Relaxed structures: Cd0.25Mg0.75S0.9375Se0.0625/Hg0.1875Zn0.5625Cd0.25S on GaAs(001)

Each layer is strained to the substrate's lattice, and an alloy is one quasirandom cell.

Bulk Cd0.25Mg0.75S0.9375Se0.0625, strained in its (001) plane (4 Cd, 12 Mg, 15 S and 1 Se atoms), relaxed in r2SCAN+rVV10:
32
Lattice="7.9917 0 0 0 7.9917 0 0 0 11.6201" pbc="T T T"
Mg 3.997 3.998 0.743
Cd 7.979 4.013 0.744
Cd 0.046 7.975 0.691
Mg 3.939 7.99 0.686
Se 5.938 0.002 2.244
S 2.054 3.994 2.215
S 5.929 3.99 2.235
S 2.056 7.99 2.233
Mg 2.021 2.005 3.641
Mg 2.023 5.984 3.64
Mg 5.992 2.059 3.725
Mg 5.979 5.929 3.698
S 0.015 5.912 5.04
S 3.985 2.014 5.119
S 0.029 2.061 5.069
S 3.989 5.98 5.108
Mg 3.997 4 6.547
Mg 3.998 7.991 6.498
Cd 7.975 7.969 6.526
Mg 0 3.998 6.556
S 2.008 4.072 7.932
S 5.985 4.003 7.976
S 2.065 7.935 7.969
S 5.915 7.987 8.012
Cd 2.032 2.023 9.405
Mg 5.956 2.005 9.398
Mg 2.049 5.991 9.431
Mg 5.944 5.991 9.427
S 7.934 2.012 10.813
S 0.005 5.979 10.758
S 4.052 2.015 10.935
S 3.991 5.978 10.907

Bulk Hg0.1875Zn0.5625Cd0.25S, strained in its (001) plane (4 Cd, 3 Hg, 16 S and 9 Zn atoms), relaxed in r2SCAN+rVV10:
32
Lattice="7.9917 0 0 0 7.9917 0 0 0 11.0006" pbc="T T T"
Hg 0.041 4.047 0.613
Zn 3.957 4.036 0.612
Zn 0.03 7.955 0.611
Zn 3.965 7.957 0.608
S 5.995 7.98 1.789
S 1.996 7.848 1.903
S 5.861 3.99 1.959
S 2.13 4.137 2.084
Hg 2.019 1.933 3.37
Cd 5.977 1.924 3.399
Cd 5.979 6.047 3.418
Zn 2.023 6.068 3.408
S 0.128 6.13 4.777
S 3.873 6.134 4.819
S 7.984 1.865 4.929
S 4.009 1.885 4.971
Hg 0.049 4.046 6.242
Cd 3.941 4.054 6.245
Zn 0.046 7.947 6.268
Zn 3.962 7.959 6.268
S 5.988 7.858 7.475
S 2.016 7.98 7.606
S 5.976 4.111 7.724
S 2.009 3.988 7.857
Zn 2.022 1.921 8.976
Cd 5.957 1.919 8.973
Zn 2.022 6.052 8.976
Zn 5.965 6.06 8.967
S 7.988 6.138 10.168
S 0.117 1.866 10.3
S 3.993 6.011 10.282
S 3.865 1.988 10.413

A superlattice of the two layers (12 Cd, 5 Hg, 18 Mg, 46 S, 2 Se and 13 Zn atoms), relaxed in r2SCAN:
96
Lattice="7.9917 0 0 0 7.9917 0 0 0 33.9345" pbc="T T T"
Cd 0.022 4.023 0.82
Mg 3.965 4.021 0.797
Cd 0.072 7.956 0.772
Mg 3.899 7.974 0.782
S 2.066 4.001 2.316
S 5.922 4.01 2.257
Se 5.937 7.976 2.287
S 2.049 7.986 2.351
Mg 2.02 2.009 3.719
Mg 5.976 2.068 3.73
Mg 5.974 5.921 3.748
Mg 2.022 5.981 3.729
S 0.001 2.067 5.099
S 0 5.911 5.093
S 3.998 2.007 5.165
S 3.999 5.981 5.166
Mg 4.01 7.987 6.548
Mg 4.005 3.997 6.573
Mg 7.98 3.994 6.587
Cd 7.966 7.979 6.557
S 2.003 4.061 7.943
S 5.985 3.993 8.003
S 2.062 7.925 7.998
S 5.919 7.986 8.06
Cd 2.028 2.018 9.425
Mg 5.964 2.01 9.428
Mg 2.022 5.97 9.442
Mg 5.961 5.973 9.441
S 7.934 2.012 10.84
S 7.99 5.967 10.791
S 4.056 2.027 10.942
S 3.987 5.956 10.895
Cd 0.027 7.972 12.334
Mg 3.942 7.98 12.257
Mg 4.005 4 12.375
Cd 7.972 4.004 12.399
S 2.083 0.001 13.809
S 2.062 3.988 13.848
Se 5.895 0.004 13.853
S 5.92 3.984 13.892
Mg 2.041 1.98 15.235
Mg 2.047 6.005 15.215
Mg 5.952 5.944 15.314
Mg 5.948 2.04 15.36
S 0.038 1.878 16.609
S 0.029 6.11 16.556
S 3.969 5.964 16.722
S 3.946 2.022 16.772
Hg 0.052 4.016 18.006
Zn 0.024 7.966 17.959
Zn 3.974 7.968 17.974
Zn 3.966 4.018 18.052
S 6.004 7.982 19.166
S 1.993 7.87 19.26
S 5.883 3.989 19.375
S 2.122 4.123 19.489
Hg 2.019 1.924 20.772
Cd 5.985 1.915 20.795
Zn 2.024 6.078 20.777
Cd 5.988 6.059 20.807
S 0.139 6.142 22.16
S 3.872 6.14 22.195
S 7.989 1.87 22.324
S 4.014 1.889 22.361
Hg 0.056 4.058 23.627
Cd 3.945 4.063 23.633
Zn 0.053 7.952 23.655
Zn 3.965 7.961 23.651
S 5.994 7.864 24.853
S 2.02 7.989 24.986
S 5.983 4.119 25.112
S 2.012 3.996 25.25
Zn 2.022 1.921 26.368
Cd 5.969 1.921 26.358
Zn 2.021 6.067 26.361
Zn 5.971 6.073 26.35
S 7.991 6.164 27.56
S 0.122 1.85 27.701
S 3.997 6.034 27.654
S 3.873 1.975 27.79
Zn 3.965 4.042 28.946
Hg 0.039 4.054 28.974
Zn 0.036 7.954 29.046
Zn 3.966 7.957 29.016
S 5.987 7.98 30.223
S 5.852 4.001 30.293
S 2.014 7.837 30.345
S 2.148 4.147 30.404
Hg 2.052 1.981 31.724
Cd 5.94 1.971 31.779
Zn 2.052 6.004 31.813
Cd 5.944 6.012 31.812
S 0.12 5.974 33.128
S 7.991 2.01 33.236
S 3.873 6.001 33.287
S 3.998 2 33.394
